Relaxed structures from a DFT study of Al-Li divacancy in Al3Li (Pm-3m)

They can include metastable forms and reference structures, such as a clean host or a free molecule. Learned potentials proposed many of the starting structures, and made any amorphous part.

A periodic cell (Al80Li26), relaxed in r2SCAN:
106
Lattice="12.0029 0 0 0 12.0029 0 0 0 12.0029" pbc="T T T"
Li 8.01 0.014 0.007
Li 0.06 0.061 0.008
Li 3.932 0.06 0.009
Al 5.968 1.999 0.001
Al 10.04 1.996 0.004
Li 0.059 3.931 0.009
Li 3.941 3.941 0.002
Li 8.004 3.984 0.001
Al 1.998 5.967 0.001
Al 5.988 5.988 0.002
Al 10.019 5.986 0.002
Li 0.014 8.01 0.007
Li 3.984 8.004 0.001
Li 8.004 8.004 0.001
Al 1.996 10.04 0.004
Al 5.986 10.019 0.002
Al 10.022 10.022 0.004
Al 5.993 0.001 1.999
Al 3.991 1.999 2.042
Al 8.007 1.996 2.001
Al 1.998 3.991 2.042
Al 5.995 3.999 2
Al 10.016 3.994 2.002
Al 0 5.994 1.999
Al 3.999 5.995 2
Al 8.005 5.994 1.993
Al 1.996 8.007 2.001
Al 5.993 8.005 1.993
Al 10.014 8.007 1.995
Al 3.994 10.016 2.002
Al 8.007 10.014 1.995
Al 12.001 10.036 2.026
Al 10.036 12.002 2.026
Al -0.001 1.965 2.076
Al 1.965 12.002 2.076
Li 8.008 0.007 3.996
Al 1.978 1.977 4.016
Al 5.988 2 3.992
Al 10.038 1.971 3.996
Li 3.996 3.995 4.01
Li 8.01 3.983 3.996
Li 12.001 3.993 4.009
Al 1.999 5.987 3.992
Al 5.997 5.998 3.994
Al 10.008 5.996 3.994
Li 0.007 8.008 3.996
Li 3.983 8.01 3.996
Li 8.011 8.011 3.991
Al 1.971 10.038 3.996
Al 5.996 10.009 3.994
Al 10.038 10.038 3.995
Li 3.993 12.002 4.008
Al 5.999 0.001 5.999
Al 10.034 0 5.971
Al 4.003 1.996 5.996
Al 8.008 1.995 5.995
Al 11.997 1.97 5.966
Al 1.997 4.003 5.996
Al 6 3.997 5.998
Al 10.008 3.994 5.997
Al 0.001 5.999 5.999
Al 3.997 6 5.998
Al 8.005 5.993 5.999
Al 1.995 8.008 5.996
Al 5.993 8.005 5.999
Al 10.014 8.007 5.996
Al 0 10.034 5.971
Al 3.994 10.008 5.997
Al 8.007 10.014 5.996
Al 1.971 11.997 5.966
Li 0 0 7.982
Li 3.992 -0.001 7.982
Li 8.01 0.009 7.996
Al 1.996 1.995 7.974
Al 5.987 1.998 8.006
Al 10.021 1.996 8.003
Li -0.001 3.992 7.982
Li 4 4 7.99
Li 8.004 3.989 8.003
Al 1.998 5.987 8.006
Al 5.997 5.997 8.003
Al 10.009 5.996 8.004
Li 0.009 8.01 7.997
Li 3.989 8.004 8.004
Li 8.005 8.004 8.007
Al 1.996 10.021 8.003
Al 5.996 10.009 8.004
Al 10.012 10.012 8.001
Al 1.999 0.005 9.963
Al 5.995 0 10.003
Al 10.011 -0.001 10.003
Al 0.005 1.998 9.963
Al 3.994 1.998 9.963
Al 8.005 1.998 10.003
Al 1.998 3.994 9.963
Al 5.995 3.998 10.004
Al 10.012 3.997 10.004
Al -0.001 5.995 10.003
Al 3.998 5.995 10.004
Al 8.006 5.994 10.01
Al 1.998 8.006 10.004
Al 5.994 8.006 10.009
Al 10.011 8.004 10.01
Al -0.001 10.011 10.003
Al 3.997 10.012 10.004
Al 8.004 10.011 10.009

A periodic cell (Al80Li26), relaxed in r2SCAN:
106
Lattice="12.0029 0 0 0 12.0029 0 0 0 12.0029" pbc="T T T"
Li 0.008 0.013 0.016
Li 3.981 0.013 0.012
Li 8.016 0.012 0.009
Li 1.983 2 0.018
Al 5.985 2 0.003
Al 10.034 2 0.01
Li 0.008 3.987 0.016
Li 3.981 3.987 0.012
Li 8.016 3.989 0.01
Al 1.995 5.976 0.006
Al 5.999 5.996 0.005
Al 10.013 5.993 0.006
Li 0.01 8.002 0.013
Li 3.988 8.002 0.002
Li 8.006 8.002 0.002
Al 1.995 10.027 0.006
Al 5.999 10.007 0.005
Al 10.013 10.01 0.006
Al 6.002 0.002 2.003
Al 10.042 0.005 2.038
Al 3.991 2 2.037
Al 8.014 2 2.009
Al 6.002 3.998 2.003
Al 10.042 3.996 2.038
Al -0.001 5.976 2.029
Al 3.994 5.995 2.007
Al 8.011 5.991 1.999
Al 1.993 8.001 2.008
Al 5.997 8.002 1.996
Al 10.017 8.002 2
Al 0 10.027 2.029
Al 3.994 10.008 2.007
Al 8.011 10.012 1.999
Al 1.961 0.003 2.071
Al 12 2 2.097
Al 1.962 3.997 2.071
Li 3.987 0.006 4.008
Li 8.018 0.013 3.996
Al 1.96 2 4.019
Al 5.993 2 3.994
Al 10.057 2.001 3.998
Li 3.987 3.994 4.008
Li 8.018 3.987 3.996
Al 1.972 5.968 3.996
Al 5.998 5.996 3.995
Al 10.037 5.969 3.996
Li 0.006 8.001 3.996
Li 3.979 8.002 3.997
Li 8.019 8.002 3.993
Al 1.972 10.034 3.996
Al 5.998 10.007 3.995
Al 10.038 10.034 3.996
Al 11.999 2 5.935
Al 1.964 -0.001 5.959
Al 6 0.004 5.997
Al 10.044 0.008 5.962
Al 4 2 5.992
Al 8.014 2 5.991
Al 1.965 4.001 5.96
Al 6 3.996 5.996
Al 10.044 3.992 5.962
Al 0.002 5.971 5.969
Al 3.991 5.994 5.994
Al 8.012 5.989 5.994
Al 1.992 8.001 5.992
Al 5.995 8.002 5.997
Al 10.019 8.001 5.991
Al 0.002 10.032 5.97
Al 3.991 10.009 5.994
Al 8.012 10.014 5.994
Li 0.002 0.01 7.974
Li 3.989 0.003 7.981
Li 8.015 0.009 7.992
Al 1.992 2 7.964
Al 5.992 2 8.001
Al 10.023 2 7.993
Li 0.003 3.99 7.974
Li 3.989 3.997 7.981
Li 8.014 3.991 7.992
Al 1.995 5.986 7.997
Al 5.998 5.995 7.998
Al 10.014 5.991 7.995
Li 0.007 8.002 7.988
Li 3.991 8.002 8
Li 8.007 8.001 8.002
Al 1.994 10.018 7.997
Al 5.998 10.008 7.998
Al 10.014 10.012 7.995
Al 1.997 0.004 9.972
Al 6.002 0.003 10
Al 10.008 0.003 9.999
Al 0.003 2 9.971
Al 3.995 2 9.973
Al 8.01 2 9.999
Al 1.997 3.996 9.972
Al 6.002 3.998 10.001
Al 10.009 3.998 9.999
Al 0 5.999 9.999
Al 3.995 5.997 10.001
Al 8.009 5.994 10.007
Al 1.998 8.002 9.999
Al 5.997 8.001 10.007
Al 10.011 8.002 10.007
Al 0 10.005 9.999
Al 3.995 10.006 10
Al 8.009 10.009 10.007

A periodic cell (Al80Li26), relaxed in r2SCAN:
106
Lattice="12.0029 0 0 0 12.0029 0 0 0 12.0029" pbc="T T T"
Li 0.018 0.017 0.019
Li 3.991 0.011 0.012
Li 7.997 0.012 0.008
Li 2.003 2 0.021
Al 5.978 1.998 0.007
Al 10.028 2.003 0.007
Li 0.012 3.99 0.012
Li 3.985 3.983 0.019
Li 8.008 3.989 0.008
Al 1.998 5.976 0.007
Al 5.996 5.995 0.004
Al 10.01 5.994 0.006
Li 0.013 7.996 0.009
Li 3.99 8.007 0.008
Li 8.003 8.002 0.002
Al 2.004 10.027 0.007
Al 5.995 10.009 0.006
Al 10.009 10.009 0.005
Al 5.976 -0.001 2.031
Al 10.011 0.006 2.007
Al 8.003 2.001 2.009
Al 5.995 3.995 2.006
Al 10.03 4.002 2.031
Al 0 5.975 2.031
Al 3.996 5.994 2.006
Al 8.005 5.992 1.998
Al 2.002 8.002 2.008
Al 5.993 8.004 1.998
Al 10.013 8 1.999
Al 0.007 10.009 2.007
Al 4.003 10.029 2.031
Al 8.001 10.012 1.999
Al 2.034 0.001 2.072
Al 0.003 2.033 2.071
Al 4 1.968 2.072
Al 1.969 3.999 2.071
Li 0.01 0.009 4.007
Li 8.005 0.014 3.997
Al 2.001 2.001 4.019
Al 5.969 1.972 3.996
Al 10.037 2.029 3.997
Li 3.993 3.992 4.007
Li 8.001 3.987 3.997
Al 1.973 5.968 3.996
Al 5.996 5.995 3.995
Al 10.035 5.969 3.997
Li 0.015 8.003 3.997
Li 3.988 8 3.997
Li 8.003 8.002 3.994
Al 2.03 10.036 3.996
Al 5.97 10.034 3.997
Al 10.01 10.009 3.996
Al 5.971 0.003 5.968
Al 10.011 0.008 5.995
Al -0.001 2.028 5.961
Al 4.004 1.973 5.96
Al 8.003 2.001 5.992
Al 1.974 4.003 5.96
Al 5.995 3.993 5.994
Al 10.034 3.998 5.969
Al 0.004 5.97 5.968
Al 3.994 5.994 5.995
Al 8.005 5.99 5.995
Al 2.002 8.002 5.992
Al 5.991 8.004 5.994
Al 10.015 8 5.994
Al 0.009 10.01 5.994
Al 3.999 10.034 5.969
Al 8.001 10.014 5.994
Al 2.029 12.001 5.96
Li 0.012 0.011 7.973
Li 3.999 0.003 7.981
Li 7.997 0.009 7.994
Al 2.002 2 7.963
Al 5.987 1.998 7.997
Al 10.019 2.003 7.998
Li 0.004 3.997 7.981
Li 3.991 3.99 7.973
Li 8.009 3.991 7.994
Al 1.999 5.986 7.997
Al 5.995 5.994 7.999
Al 10.012 5.993 7.995
Li 0.01 7.996 7.994
Li 3.992 8.008 7.994
Li 8.003 8.002 8.002
Al 2.004 10.018 7.997
Al 5.994 10.011 7.995
Al 10.011 10.01 7.999
Al 2.001 0.005 9.972
Al 6 0.003 10
Al 10.007 0.003 10
Al 0.006 2 9.972
Al 3.997 2.001 9.972
Al 8.003 2 9.999
Al 2.002 3.996 9.972
Al 5.998 3.998 10
Al 10.007 3.998 10
Al 0.004 5.998 10
Al 3.998 5.997 10
Al 8.001 5.995 10.007
Al 2.001 8.002 9.999
Al 5.996 8 10.007
Al 10.01 8.004 10.007
Al 0.004 10.006 10
Al 3.999 10.005 10
Al 8.005 10.009 10.007

A periodic cell (Al80Li26), relaxed in r2SCAN:
106
Lattice="12.0029 0 0 0 12.0029 0 0 0 12.0029" pbc="T T T"
Li 3.984 0.006 0.007
Li 8.024 0.011 0.006
Li 1.927 1.928 0.011
Al 5.986 1.995 0.001
Al 10.082 1.954 0.006
Li 0.007 3.982 0.007
Li 3.975 3.975 0.002
Li 8.019 3.977 0.002
Al 1.995 5.985 0.002
Al 5.998 5.997 0.003
Al 10.009 5.999 0.002
Li 0.011 8.024 0.007
Li 3.977 8.019 0.001
Li 8.014 8.014 0.001
Al 6 10.009 0.002
Al 10.046 10.046 0.005
Al 1.955 10.082 0.006
Al 6.002 -0.001 2.001
Al 3.985 1.989 2.024
Al 8.017 1.991 1.999
Al 1.989 3.985 2.024
Al 6 3.994 1.998
Al 10.014 3.991 2.002
Al 0 6.002 2.001
Al 3.995 6 1.999
Al 8.007 5.996 1.993
Al 1.991 8.017 1.999
Al 5.996 8.007 1.993
Al 10.016 8.013 1.994
Al 3.991 10.014 2.002
Al 8.013 10.016 1.994
Al 12.001 10.057 2.007
Al 10.057 12 2.007
Al 11.996 1.948 2.053
Al 1.948 11.995 2.052
Li 3.988 0 4.003
Li 8.016 0.005 3.99
Al 1.973 1.972 4.016
Al 5.991 1.997 3.991
Al 10.042 1.966 3.994
Li 0 3.988 4.004
Li 3.988 3.988 4.001
Li 8.011 3.982 3.994
Al 1.997 5.991 3.991
Al 5.996 5.996 3.991
Al 10.008 5.997 3.993
Li 0.006 8.016 3.99
Li 3.983 8.011 3.994
Li 8.013 8.013 3.992
Al 1.966 10.042 3.994
Al 5.997 10.008 3.992
Al 10.044 10.044 3.992
Al 6 0.001 5.999
Al 10.035 0.002 5.973
Al 4.003 1.996 5.996
Al 8.009 1.994 5.996
Al 11.999 1.972 5.97
Al 1.996 4.003 5.997
Al 5.999 3.994 5.998
Al 10.01 3.991 5.997
Al 0.001 6 5.999
Al 3.994 5.998 5.998
Al 8.009 5.993 5.999
Al 1.994 8.009 5.996
Al 5.994 8.008 5.998
Al 10.016 8.01 5.996
Al 0.002 10.035 5.973
Al 3.991 10.01 5.997
Al 8.01 10.015 5.996
Al 1.973 11.999 5.969
Li 0.001 0.001 7.987
Li 3.988 0 7.989
Li 8.018 0.007 8.003
Al 1.994 1.994 7.976
Al 5.991 1.996 8.007
Al 10.02 1.994 8.003
Li 0.001 3.988 7.989
Li 3.994 3.993 7.999
Li 8.004 3.989 8.005
Al 1.996 5.991 8.007
Al 5.996 5.995 8.007
Al 10.009 5.997 8.006
Li 0.007 8.017 8.004
Li 3.99 8.004 8.005
Li 8.006 8.005 8.006
Al 1.994 10.02 8.003
Al 5.998 10.008 8.006
Al 10.015 10.014 8.003
Al 3.987 1.989 9.982
Al 8.016 1.994 10.006
Al 11.999 1.978 9.982
Al 1.99 3.986 9.982
Al 5.999 3.993 10.005
Al 10.01 3.994 10.004
Al -0.001 6.002 10.001
Al 3.993 5.999 10.005
Al 8.009 5.996 10.01
Al 1.994 8.015 10.006
Al 5.996 8.008 10.01
Al 10.013 8.01 10.012
Al 3.994 10.01 10.004
Al 8.01 10.013 10.012
Al 12.002 10.034 10.02
Al 1.978 11.999 9.982
Al 6.003 12.002 10.001
Al 10.034 12.001 10.02

A periodic cell (Al80Li26), relaxed in r2SCAN:
106
Lattice="12.0029 0 0 0 12.0029 0 0 0 12.0029" pbc="T T T"
Li 0.004 0.008 0.007
Li 3.973 0.021 0.008
Li 8.026 0.022 0.007
Al 5.986 2.002 0.001
Al 10.082 2.035 0.004
Li 1.927 2.052 0.008
Li 3.985 3.99 0.002
Li 8.021 3.987 0.001
Al 1.963 5.934 0
Al 6 5.996 0.002
Al 10.04 5.966 0.001
Li 0.011 7.997 0.006
Li 3.979 7.992 0.001
Li 8.013 7.994 0
Al 1.993 10.024 0.004
Al 5.997 10.008 0.001
Al 10.011 10.008 0.003
Al 6 0.005 1.998
Al 10.036 0.001 2.027
Al 3.983 2.006 2.023
Al 8.019 2.001 1.998
Al 1.973 4.001 2.018
Al 6.003 3.999 2.001
Al 10.045 3.996 1.979
Al 0 5.972 1.978
Al 3.996 5.997 1.998
Al 8.011 5.991 1.99
Al 1.992 7.998 1.998
Al 5.997 8.001 1.992
Al 10.016 8.001 1.993
Al 3.991 10.01 2.001
Al 8.01 10.012 1.994
Al 12.001 10.028 2.027
Al 1.959 0.006 2.056
Al 11.994 1.984 2.055
Li 3.988 0.006 3.999
Li 8.009 0.008 3.993
Al 1.974 1.978 4.016
Al 5.992 2.002 3.99
Al 10.041 1.971 3.995
Li 0.001 3.992 4.005
Li 3.989 3.994 4.002
Li 8.02 3.985 3.987
Al 1.998 5.989 3.991
Al 5.999 5.996 3.991
Al 10.013 5.992 3.991
Li 0.006 8.001 3.989
Li 3.984 8.01 3.993
Li 8.012 8.009 3.991
Al 1.969 10.039 3.993
Al 5.995 10.01 3.99
Al 10.037 10.036 3.994
Al 5.998 0.004 5.998
Al 10.035 0.002 5.971
Al 4.004 1.997 5.996
Al 8.009 1.997 5.995
Al 11.999 1.97 5.968
Al 1.998 4.001 5.996
Al 6.001 3.997 5.997
Al 10.01 3.992 5.996
Al 0.003 5.998 5.998
Al 3.995 5.998 5.997
Al 8.008 5.991 5.997
Al 1.995 8.005 5.995
Al 5.994 8.001 5.997
Al 10.016 8.004 5.995
Al 0.001 10.032 5.971
Al 3.991 10.011 5.996
Al 8.011 10.014 5.995
Al 1.971 11.997 5.968
Li 0.001 0.005 7.987
Li 3.987 0.006 7.991
Li 8.011 0.009 7.998
Al 1.994 1.998 7.976
Al 5.991 2.001 8.007
Al 10.02 1.998 8.002
Li 0.001 3.991 7.986
Li 3.995 3.999 7.996
Li 8.012 3.991 8.01
Al 1.997 5.989 8.005
Al 5.998 5.996 8.004
Al 10.013 5.992 8.006
Li 0.007 8.003 8.003
Li 3.99 8.004 8.004
Li 8.006 8.002 8.005
Al 1.994 10.018 8.003
Al 5.995 10.01 8.007
Al 10.011 10.01 8.002
Al 1.99 0.011 9.981
Al 6 0.004 10.003
Al 10.009 0.003 10.002
Al 3.987 2.006 9.982
Al 8.016 2.003 10.005
Al 11.999 2.018 9.981
Al 1.976 4.003 9.985
Al 6.002 3.998 10.002
Al 10.037 3.999 10.022
Al -0.001 5.973 10.021
Al 3.995 5.996 10.004
Al 8.012 5.992 10.011
Al 1.995 7.997 10.005
Al 5.997 8.003 10.009
Al 10.013 7.999 10.01
Al -0.001 10.004 10
Al 3.994 10.007 10.004
Al 8.007 10.009 10.009

A periodic cell (Al80Li26), relaxed in r2SCAN:
106
Lattice="12.0029 0 0 0 12.0029 0 0 0 12.0029" pbc="T T T"
Li 3.962 0.043 -0.001
Li 8.011 0.011 -0.001
Al 5.973 1.998 -0.001
Al 10.065 1.967 -0.001
Li 0.043 3.962 -0.001
Li 3.951 3.951 -0.001
Li 8.011 3.978 -0.001
Al 1.998 5.973 -0.001
Al 5.989 5.989 -0.001
Al 10.015 5.991 -0.001
Li 0.012 8.011 -0.001
Li 3.978 8.011 -0.001
Li 8.009 8.008 -0.001
Al 5.99 10.014 -0.001
Al 10.036 10.035 -0.001
Al 1.967 10.064 -0.001
Al 1.972 0.01 1.978
Al 5.998 -0.001 1.999
Al 0.011 1.972 1.978
Al 3.99 1.995 2.025
Al 8.009 1.996 1.994
Al 1.994 3.99 2.025
Al 5.995 3.997 1.997
Al 10.014 3.995 1.994
Al -0.001 5.998 1.999
Al 3.997 5.995 1.998
Al 8.005 5.993 1.992
Al 1.996 8.008 1.994
Al 5.993 8.004 1.991
Al 10.012 8.005 1.991
Al 3.995 10.013 1.994
Al 8.005 10.012 1.991
Al 12.001 10.034 1.973
Al 10.035 12.001 1.973
Li 0.004 0.004 3.991
Li 3.99 0 3.997
Li 8.011 0.01 3.99
Al 1.994 1.994 4.002
Al 5.986 1.997 3.991
Al 10.027 1.997 3.983
Li 0 3.99 3.997
Li 3.995 3.994 4.002
Li 8.004 3.987 3.995
Al 1.998 5.985 3.991
Al 5.995 5.995 3.992
Al 10.009 5.995 3.993
Li 0.011 8.011 3.99
Li 3.988 8.004 3.995
Li 8.003 8.003 3.993
Al 1.997 10.026 3.983
Al 5.995 10.009 3.993
Al 10.012 10.012 3.991
Al 5.998 0.002 6.001
Al 10.01 0.002 6.001
Al 4.003 1.998 6.001
Al 8.01 1.998 6
Al 12.001 1.999 6.001
Al 1.998 4.002 6.001
Al 5.997 3.995 6.001
Al 10.008 3.995 6.001
Al 0.002 5.998 6.001
Al 3.995 5.997 6.001
Al 8.006 5.992 6.001
Al 1.998 8.01 6.001
Al 5.992 8.006 6.001
Al 10.014 8.004 6.001
Al 0.003 10.01 6.001
Al 3.995 10.008 6.001
Al 8.004 10.013 6.001
Al 1.999 12 6.001
Li 0.004 0.004 8.011
Li 3.99 0 8.004
Li 8.012 0.01 8.011
Al 1.994 1.994 8
Al 5.986 1.997 8.01
Al 10.027 1.997 8.018
Li 0 3.99 8.005
Li 3.995 3.995 7.999
Li 8.004 3.987 8.006
Al 1.998 5.985 8.011
Al 5.995 5.995 8.009
Al 10.009 5.995 8.008
Li 0.011 8.011 8.011
Li 3.988 8.004 8.006
Li 8.004 8.003 8.009
Al 1.997 10.027 8.018
Al 5.995 10.009 8.008
Al 10.012 10.012 8.011
Al 1.972 0.01 10.024
Al 5.998 -0.001 10.002
Al 0.01 1.971 10.024
Al 3.99 1.994 9.976
Al 8.009 1.996 10.007
Al 1.994 3.99 9.976
Al 5.996 3.997 10.004
Al 10.014 3.995 10.007
Al -0.001 5.998 10.002
Al 3.998 5.995 10.004
Al 8.005 5.993 10.01
Al 1.996 8.008 10.007
Al 5.993 8.004 10.01
Al 10.012 8.005 10.011
Al 3.995 10.014 10.008
Al 8.005 10.012 10.011
Al 12.001 10.035 10.028
Al 10.035 12.001 10.028

A periodic cell (Al80Li26), relaxed in r2SCAN:
106
Lattice="12.0029 0 0 0 12.0029 0 0 0 12.0029" pbc="T T T"
Li 1.887 2 -0.001
Li 3.979 3.985 -0.001
Al 1.962 5.94 -0.001
Al 6 5.996 -0.001
Al 10.039 5.971 -0.001
Li 0.011 8.002 -0.001
Li 3.971 8.002 -0.001
Li 8.02 8.002 -0.001
Al 10.038 10.033 -0.001
Al 1.962 10.063 -0.001
Al 1.966 0.006 2.001
Al 6.001 0.004 1.996
Al 10.042 0.003 1.969
Al 3.979 2 2.01
Al 8.022 2 1.988
Al 11.994 2 2.013
Al 1.966 3.994 2
Al 6.001 3.997 1.996
Al 10.042 3.997 1.968
Al -0.001 5.975 1.977
Al 3.993 5.995 1.993
Al 8.011 5.991 1.987
Al 1.992 8.002 1.99
Al 5.997 8.002 1.989
Al 10.015 8.002 1.986
Al 3.993 10.008 1.993
Al 8.011 10.012 1.987
Al 12.001 10.028 1.977
Li 0 0.003 4.001
Li 3.99 0.005 3.994
Li 8.011 0.009 3.985
Al 1.997 2 4.013
Al 5.991 2 3.988
Al 10.017 2 3.99
Li 0 3.997 4.001
Li 3.99 3.996 3.994
Li 8.011 3.991 3.985
Al 1.996 5.987 3.988
Al 5.997 5.995 3.987
Al 10.011 5.993 3.988
Li 0.007 8.002 3.982
Li 3.99 8.002 3.992
Li 8.005 8.002 3.991
Al 1.996 10.016 3.988
Al 5.996 10.009 3.987
Al 10.011 10.01 3.988
Al 5.999 0.003 6
Al 10.006 0.005 6
Al 4.008 2 6
Al 8.005 2 6
Al 12 2 6
Al 2.001 4.005 6.001
Al 5.999 3.997 6
Al 10.006 3.996 6
Al 0.002 6 6
Al 3.995 5.996 6
Al 8.008 5.992 6
Al 1.998 8.002 6
Al 5.993 8.002 6
Al 10.012 8.002 6
Al 0.002 10.004 6
Al 3.995 10.007 6
Al 8.008 10.012 6
Al 2.001 11.998 6
Li 0 0.003 8
Li 3.99 0.005 8.007
Li 8.011 0.009 8.016
Al 1.997 2 7.988
Al 5.991 2 8.013
Al 10.017 2 8.011
Li 0 3.997 8
Li 3.99 3.996 8.007
Li 8.011 3.991 8.016
Al 1.996 5.987 8.013
Al 5.997 5.995 8.013
Al 10.011 5.993 8.013
Li 0.007 8.002 8.019
Li 3.99 8.002 8.009
Li 8.005 8.002 8.01
Al 1.996 10.016 8.013
Al 5.996 10.009 8.013
Al 10.011 10.01 8.013
Al 1.966 0.006 10
Al 6.001 0.004 10.005
Al 10.042 0.003 10.031
Al 3.979 2 9.99
Al 8.022 2 10.012
Al 11.994 2 9.987
Al 1.966 3.995 10
Al 6.001 3.997 10.005
Al 10.042 3.997 10.032
Al 3.993 5.995 10.008
Al 8.011 5.991 10.014
Al 12.001 5.975 10.023
Al 1.992 8.002 10.011
Al 5.997 8.002 10.012
Al 10.015 8.002 10.015
Al 3.992 10.008 10.008
Al 8.011 10.012 10.014
Al 12.001 10.028 10.023
Li 3.979 0.015 12.002
Li 8.028 0.021 12.002
Al 5.987 2 12.002
Al 10.121 2 12.001
Li 8.028 3.98 12.001
Al 5.999 10.007 12.002

A periodic cell (Al80Li26), relaxed in r2SCAN:
106
Lattice="12.0029 0 0 0 12.0029 0 0 0 12.0029" pbc="T T T"
Al 1.984 0.005 1.998
Al 5.999 0.003 1.996
Al 10.034 0.002 1.972
Al 0.006 1.983 1.998
Al 3.996 2.017 1.998
Al 8.002 2 1.99
Al 2.018 3.995 1.998
Al 5.97 3.998 1.972
Al 10.006 3.997 1.996
Al 0.004 5.998 1.996
Al 3.999 5.97 1.972
Al 8 5.992 1.988
Al 2.001 8.001 1.99
Al 5.993 7.999 1.988
Al 10.012 8.004 1.988
Al 0.003 10.033 1.972
Al 3.998 10.005 1.996
Al 8.005 10.011 1.988
Li 0.007 0.006 3.995
Li 3.995 0.006 3.994
Li 8.01 0.009 3.986
Al 2.001 2 4.009
Al 5.987 2 3.987
Al 10.018 2 3.987
Li 0.007 3.994 3.994
Li 3.995 3.994 3.995
Li 7.995 3.991 3.986
Al 2.001 5.986 3.987
Al 5.992 5.991 3.986
Al 10.008 5.996 3.99
Li 0.01 8.009 3.986
Li 3.992 7.994 3.986
Li 8.003 8.002 3.991
Al 2.001 10.017 3.987
Al 5.997 10.007 3.989
Al 10.013 10.012 3.986
Al 5.999 0.004 6
Al 10.008 0.005 6
Al 4.005 1.999 6
Al 8.003 2 6
Al 12 2.001 6
Al 2 4.004 6
Al 5.997 3.995 6
Al 10.006 3.997 6
Al 0.005 5.998 6
Al 3.996 5.996 6
Al 8.004 5.991 6
Al 2.001 8.001 6
Al 5.992 8.003 6
Al 10.013 8 6
Al 0.006 10.007 6
Al 3.998 10.005 6
Al 8.001 10.012 6
Al 2.002 11.999 6
Li 0.007 0.006 8.005
Li 3.995 0.006 8.005
Li 8.01 0.009 8.014
Al 2.001 2 7.991
Al 5.987 2 8.012
Al 10.018 2 8.013
Li 0.007 3.994 8.006
Li 3.996 3.994 8.005
Li 7.995 3.991 8.014
Al 2.001 5.987 8.013
Al 5.992 5.991 8.013
Al 10.008 5.996 8.011
Li 0.01 8.009 8.014
Li 3.992 7.994 8.014
Li 8.003 8.001 8.009
Al 2.001 10.017 8.013
Al 5.997 10.007 8.01
Al 10.013 10.012 8.014
Al 1.984 0.005 10.002
Al 5.999 0.003 10.004
Al 10.034 0.002 10.028
Al 0.006 1.983 10.002
Al 3.996 2.017 10.001
Al 8.002 2 10.009
Al 2.018 3.995 10.001
Al 5.971 3.998 10.028
Al 10.006 3.997 10.004
Al 0.004 5.998 10.004
Al 3.999 5.969 10.028
Al 8 5.992 10.012
Al 2.001 8.002 10.01
Al 5.993 7.999 10.012
Al 10.012 8.004 10.012
Al 0.003 10.034 10.028
Al 3.998 10.005 10.004
Al 8.005 10.011 10.012
Li 3.994 0.007 12.001
Li 8.004 0.019 12.001
Li 2.002 2 12.002
Al 5.942 2.03 12.001
Al 10.063 1.969 12.001
Li 0.008 3.993 12.002
Li 8.001 3.981 12.001
Al 2.031 5.941 12.002
Al 5.97 5.969 12.001
Al 10.006 5.998 12.001
Li 0.02 8.003 12.002
Li 3.982 8 12.001
Li 8.003 8.001 12.001
Al 5.999 10.004 12.001
Al 10.035 10.034 12.001
Al 1.97 10.062 12.002

A periodic cell (Al80Li26), relaxed in r2SCAN:
106
Lattice="12.0029 0 0 0 12.0029 0 0 0 12.0029" pbc="T T T"
Al 0.107 0.047 0.047
Li 7.979 0.014 0.013
Al 5.956 2.004 0.003
Li 7.993 3.994 0.005
Al 5.985 5.992 0
Li 7.994 8.004 0.005
Al 1.988 9.994 0.012
Al 5.974 10.024 0.001
Li 3.849 0.093 0.092
Al 5.956 0.004 2.003
Al 0.014 2.015 2.014
Al 7.99 2.005 2.004
Al 2.006 3.992 2.02
Al 6.005 4.022 2.018
Al 10.021 3.991 1.997
Al 4.011 5.99 2
Al 8.002 6.001 1.995
Al 11.998 5.991 1.991
Al 2 7.978 1.995
Al 5.98 8.013 1.997
Al 10.024 8.016 1.99
Al 0.025 9.998 1.987
Al 3.983 9.976 1.998
Al 7.99 10.006 1.996
Al 10.015 11.999 1.997
Al 4.065 2.094 2.093
Li 3.95 12.001 3.945
Li 7.993 0.006 3.993
Al 2.006 2.021 3.991
Al 6.005 2.019 4.021
Al 10.021 1.997 3.991
Li 0.004 4.01 4.009
Li 4.013 4.037 4.036
Li 8.018 3.999 3.998
Al 2.003 5.987 3.997
Al 6.005 6.008 4.004
Al 10.011 5.997 3.995
Li 0.008 7.992 3.997
Li 3.997 7.991 3.998
Li 8.002 8.007 3.988
Al 2.003 9.973 3.993
Al 5.99 10.006 3.997
Al 10.009 10.005 3.99
Li 0.047 11.997 3.964
Al 5.985 0.001 5.991
Al 4.011 2.001 5.989
Al 8.002 1.996 6
Al 11.999 1.992 5.99
Al 2.003 3.997 5.986
Al 6.005 4.004 6.008
Al 10.011 3.995 5.997
Al 0.011 5.994 5.994
Al 3.996 6.003 6.002
Al 7.999 5.999 5.998
Al 2.005 8.011 5.977
Al 5.994 8.003 5.999
Al 10.012 8.003 5.994
Al 0.004 10.003 5.994
Al 4.002 10.001 5.995
Al 7.998 10.012 5.994
Al 2.002 11.994 5.962
Al 10.016 12.001 5.988
Li 3.991 -0.001 7.985
Li 7.994 0.006 8.003
Al 2 1.995 7.977
Al 5.98 1.998 8.012
Al 10.024 1.99 8.015
Li 0.008 3.997 7.991
Li 3.997 3.998 7.99
Li 8.002 3.988 8.006
Al 2.005 5.978 8.011
Al 5.994 6 8.002
Al 10.012 5.995 8.002
Li 0.017 7.998 7.998
Li 3.987 8.004 8.004
Li 7.998 8.012 8.011
Al 2.001 10.01 8.005
Al 5.986 10.012 8.005
Al 10.008 10.009 8.002
Li 0.011 11.999 7.98
Al 1.988 0.013 9.993
Al 5.974 0.002 10.024
Al 0.025 1.988 9.998
Al 3.983 1.998 9.975
Al 7.991 1.997 10.005
Al 2.003 3.993 9.973
Al 5.99 3.997 10.005
Al 10.009 3.99 10.004
Al 0.004 5.995 10.003
Al 4.002 5.995 10.001
Al 7.998 5.995 10.012
Al 2.001 8.005 10.009
Al 5.986 8.006 10.012
Al 10.008 8.002 10.009
Al 0.001 9.995 9.995
Al 3.99 10.014 10.013
Al 8.001 10.019 10.019
Al 10.017 12.002 10.023
Al 10.015 1.998 11.998
Li 3.95 3.945 12.001
Li 0.047 3.964 11.996
Al 2.002 5.963 11.994
Al 10.016 5.989 12.001
Li 0.011 7.98 11.998
Li 3.991 7.986 12.002
Al 10.017 10.023 12.001
